Relaxed structures from a DFT study of MoOF2 adsorbed on Mo(111)

They can include metastable forms and reference structures, such as a clean host or a free molecule. Learned potentials proposed many of the starting structures, and made any amorphous part.

A slab (F2Mo85O), relaxed in rev-vdW-DF2 with the first 42 atoms held:
88
Lattice="11.7814 0 0 -5.8907 10.203 0 0 0 25" pbc="T T F"
Mo 9.257 0.486 6
Mo 1.683 1.943 6
Mo 5.891 3.401 6
Mo -1.683 4.859 6
Mo 2.525 6.316 6
Mo 6.732 7.774 6
Mo -0.841 9.231 6
Mo 6.732 0.972 6.909
Mo -0.841 2.429 6.909
Mo 3.366 3.887 6.909
Mo 7.574 5.344 6.909
Mo 0 6.802 6.909
Mo 4.208 8.26 6.909
Mo -3.366 9.717 6.909
Mo 0 0 7.818
Mo 4.208 1.458 7.818
Mo 8.415 2.915 7.818
Mo 0.842 4.373 7.818
Mo 5.049 5.83 7.818
Mo -2.525 7.288 7.818
Mo 1.683 8.745 7.818
Mo 9.257 0.486 8.727
Mo 1.683 1.943 8.727
Mo 5.891 3.401 8.727
Mo -1.683 4.859 8.727
Mo 2.525 6.316 8.727
Mo 6.732 7.774 8.727
Mo -0.841 9.231 8.727
Mo 6.732 0.972 9.636
Mo -0.841 2.429 9.636
Mo 3.366 3.887 9.636
Mo 7.574 5.344 9.636
Mo 0 6.802 9.636
Mo 4.208 8.26 9.636
Mo -3.366 9.717 9.636
Mo 0 0 10.545
Mo 4.208 1.458 10.545
Mo 8.415 2.915 10.545
Mo 0.842 4.373 10.545
Mo 5.049 5.83 10.545
Mo -2.525 7.288 10.545
Mo 1.683 8.745 10.545
Mo 9.25 0.483 11.438
Mo 1.683 1.941 11.465
Mo 5.888 3.402 11.468
Mo -1.681 4.86 11.463
Mo 2.524 6.323 11.466
Mo 6.726 7.772 11.466
Mo -0.839 9.235 11.473
Mo 6.73 0.983 12.398
Mo -0.848 2.424 12.392
Mo 3.372 3.877 12.395
Mo 7.57 5.342 12.39
Mo 0.001 6.799 12.396
Mo 4.21 8.256 12.398
Mo -3.365 9.711 12.39
Mo 4.22 1.456 13.305
Mo 8.402 2.909 13.276
Mo 0.838 4.361 13.279
Mo 5.039 5.836 13.299
Mo -2.538 7.286 13.294
Mo 1.682 8.766 13.306
Mo 5.885 10.196 13.279
Mo 9.27 0.492 14.221
Mo 1.681 1.911 14.261
Mo 5.941 3.394 14.293
Mo -1.711 4.848 14.251
Mo 2.511 6.287 14.259
Mo 6.734 7.792 14.273
Mo -0.836 9.226 14.252
Mo -0.833 2.444 15.017
Mo 3.363 3.873 15.01
Mo 7.566 5.356 15.025
Mo -0.013 6.783 15.007
Mo -3.38 9.706 15.024
Mo 6.684 1.001 15.144
Mo 4.215 8.246 15.07
Mo 0.831 4.356 15.735
Mo -2.542 7.283 15.745
Mo 4.144 1.48 15.768
Mo 5.017 5.825 15.755
Mo 1.709 8.685 15.797
Mo 0.022 0.002 15.873
Mo 8.471 3.029 15.904
Mo 9.211 0.557 16.738
O 7.298 0.144 16.95
F 10.991 0.47 17.774
F 8.674 2.369 17.837

A slab (F2Mo85O), relaxed in rev-vdW-DF2 with the first 42 atoms held:
88
Lattice="11.7814 0 0 -5.8907 10.203 0 0 0 25" pbc="T T F"
Mo 9.257 0.486 6
Mo 1.683 1.943 6
Mo 5.891 3.401 6
Mo -1.683 4.859 6
Mo 2.525 6.316 6
Mo 6.732 7.774 6
Mo -0.841 9.231 6
Mo 6.732 0.972 6.909
Mo -0.841 2.429 6.909
Mo 3.366 3.887 6.909
Mo 7.574 5.344 6.909
Mo 0 6.802 6.909
Mo 4.208 8.26 6.909
Mo -3.366 9.717 6.909
Mo 0 0 7.818
Mo 4.208 1.458 7.818
Mo 8.415 2.915 7.818
Mo 0.842 4.373 7.818
Mo 5.049 5.83 7.818
Mo -2.525 7.288 7.818
Mo 1.683 8.745 7.818
Mo 9.257 0.486 8.727
Mo 1.683 1.943 8.727
Mo 5.891 3.401 8.727
Mo -1.683 4.859 8.727
Mo 2.525 6.316 8.727
Mo 6.732 7.774 8.727
Mo -0.841 9.231 8.727
Mo 6.732 0.972 9.636
Mo -0.841 2.429 9.636
Mo 3.366 3.887 9.636
Mo 7.574 5.344 9.636
Mo 0 6.802 9.636
Mo 4.208 8.26 9.636
Mo -3.366 9.717 9.636
Mo 0 0 10.545
Mo 4.208 1.458 10.545
Mo 8.415 2.915 10.545
Mo 0.842 4.373 10.545
Mo 5.049 5.83 10.545
Mo -2.525 7.288 10.545
Mo 1.683 8.745 10.545
Mo 2.524 6.316 11.427
Mo 9.264 0.491 11.47
Mo 1.687 1.942 11.466
Mo 5.893 3.393 11.472
Mo -1.69 4.861 11.465
Mo 6.734 7.777 11.465
Mo -0.844 9.232 11.465
Mo 6.733 0.969 12.401
Mo -0.845 2.424 12.399
Mo 3.366 3.886 12.394
Mo 7.579 5.338 12.401
Mo 0 6.798 12.386
Mo 4.203 8.252 12.393
Mo -3.368 9.717 12.406
Mo 4.202 1.46 13.297
Mo 8.412 2.912 13.309
Mo 0.84 4.374 13.261
Mo 5.053 5.826 13.263
Mo -2.525 7.289 13.3
Mo 1.679 8.739 13.26
Mo 5.884 10.198 13.297
Mo 2.524 6.308 14.188
Mo 9.223 0.458 14.264
Mo 1.645 1.973 14.26
Mo 5.887 3.44 14.262
Mo -1.655 4.835 14.254
Mo 6.718 7.726 14.252
Mo -0.811 9.241 14.26
Mo 6.726 0.96 15.024
Mo -0.845 2.435 15.028
Mo 3.36 3.868 15.034
Mo 7.583 5.336 15.025
Mo -0.029 6.804 15.032
Mo 4.212 8.261 15.029
Mo -3.372 9.719 15.007
Mo 4.188 1.456 15.744
Mo 8.41 2.905 15.748
Mo -2.519 7.297 15.748
Mo 5.881 10.191 15.74
Mo 0.835 4.42 15.945
Mo 1.659 8.69 15.937
Mo 4.993 5.836 15.976
Mo 2.521 6.314 16.705
O 4.241 5.974 17.678
F 1.263 4.959 17.868
F 1.859 8.037 17.866

A slab (F2Mo85O), relaxed in rev-vdW-DF2 with the first 42 atoms held:
88
Lattice="11.7814 0 0 -5.8907 10.203 0 0 0 25" pbc="T T F"
Mo 9.257 0.486 6
Mo 1.683 1.943 6
Mo 5.891 3.401 6
Mo -1.683 4.859 6
Mo 2.525 6.316 6
Mo 6.732 7.774 6
Mo -0.841 9.231 6
Mo 6.732 0.972 6.909
Mo -0.841 2.429 6.909
Mo 3.366 3.887 6.909
Mo 7.574 5.344 6.909
Mo 0 6.802 6.909
Mo 4.208 8.26 6.909
Mo -3.366 9.717 6.909
Mo 0 0 7.818
Mo 4.208 1.458 7.818
Mo 8.415 2.915 7.818
Mo 0.842 4.373 7.818
Mo 5.049 5.83 7.818
Mo -2.525 7.288 7.818
Mo 1.683 8.745 7.818
Mo 9.257 0.486 8.727
Mo 1.683 1.943 8.727
Mo 5.891 3.401 8.727
Mo -1.683 4.859 8.727
Mo 2.525 6.316 8.727
Mo 6.732 7.774 8.727
Mo -0.841 9.231 8.727
Mo 6.732 0.972 9.636
Mo -0.841 2.429 9.636
Mo 3.366 3.887 9.636
Mo 7.574 5.344 9.636
Mo 0 6.802 9.636
Mo 4.208 8.26 9.636
Mo -3.366 9.717 9.636
Mo 0 0 10.545
Mo 4.208 1.458 10.545
Mo 8.415 2.915 10.545
Mo 0.842 4.373 10.545
Mo 5.049 5.83 10.545
Mo -2.525 7.288 10.545
Mo 1.683 8.745 10.545
Mo -1.678 4.858 11.449
Mo 9.26 0.483 11.466
Mo 1.679 1.947 11.47
Mo 5.886 3.402 11.465
Mo 2.52 6.31 11.466
Mo 6.732 7.775 11.465
Mo -0.834 9.234 11.462
Mo 6.73 0.968 12.393
Mo -0.855 2.416 12.407
Mo 3.368 3.885 12.396
Mo 7.572 5.337 12.402
Mo -0.004 6.797 12.399
Mo 4.205 8.26 12.396
Mo -3.367 9.717 12.394
Mo 11.775 0.001 13.297
Mo 4.209 1.452 13.298
Mo 8.408 2.912 13.267
Mo 0.814 4.367 13.312
Mo 5.056 5.834 13.287
Mo -2.525 7.295 13.263
Mo 1.674 8.737 13.292
Mo -1.706 4.861 14.235
Mo 9.235 0.52 14.285
Mo 1.681 1.956 14.257
Mo 5.901 3.391 14.272
Mo 2.533 6.302 14.266
Mo 6.767 7.782 14.265
Mo -0.875 9.215 14.269
Mo 6.723 0.96 15.023
Mo 3.372 3.881 15.015
Mo 7.548 5.34 15.037
Mo 4.206 8.26 15.007
Mo -3.368 9.736 15.018
Mo -0.869 2.353 15.079
Mo 0.01 6.814 15.052
Mo 4.211 1.459 15.747
Mo 5.041 5.833 15.74
Mo 1.696 8.724 15.748
Mo 0.852 4.417 15.796
Mo 5.883 10.149 15.76
Mo 8.325 2.879 15.901
Mo -2.557 7.298 15.874
Mo -1.708 4.82 16.787
F -0.35 3.237 17.224
O -2.459 6.356 17.575
F 8.828 3.366 17.832
